Relaxed point defects in CaTeBi4Y4 (I4/mmm)

Each is one defect in a periodic cell, named by the atoms that it adds and removes. Nearby atoms may have rearranged, and its site needn't be the most stable one. Unless it was free, the lattice is the bulk crystal's, which may come from another functional.

One interstitial H atom (Bi8Ca2HTe2Y8), relaxed in r2SCAN with the lattice free:
21
Lattice="-4.4688 4.4867 0 -11.1721 11.2167 -15.8618 -15.642 6.7289 -15.8618" pbc="T T T"
Ca -26.816 17.972 -31.676
Te -29.047 20.213 -31.638
Y -24.584 15.73 -28.47
Bi -26.813 17.974 -28.47
Y -22.346 13.478 -25.304
Bi -24.57 15.729 -25.32
Y -20.104 11.244 -22.174
Y -20.121 15.732 -22.174
Bi -22.346 13.466 -22.135
Bi -17.879 13.51 -22.135
Bi -19.815 11.241 -19.033
Bi -15.941 11.248 -19.033
Y -17.881 13.76 -18.949
H -17.877 15.732 -18.199
Te -13.412 9.006 -15.776
Ca -15.644 11.247 -15.814
Bi -11.178 6.759 -12.608
Y -13.407 9.003 -12.608
Bi -8.952 4.517 -9.459
Y -11.175 6.768 -9.442
Y -6.702 6.486 -3.087
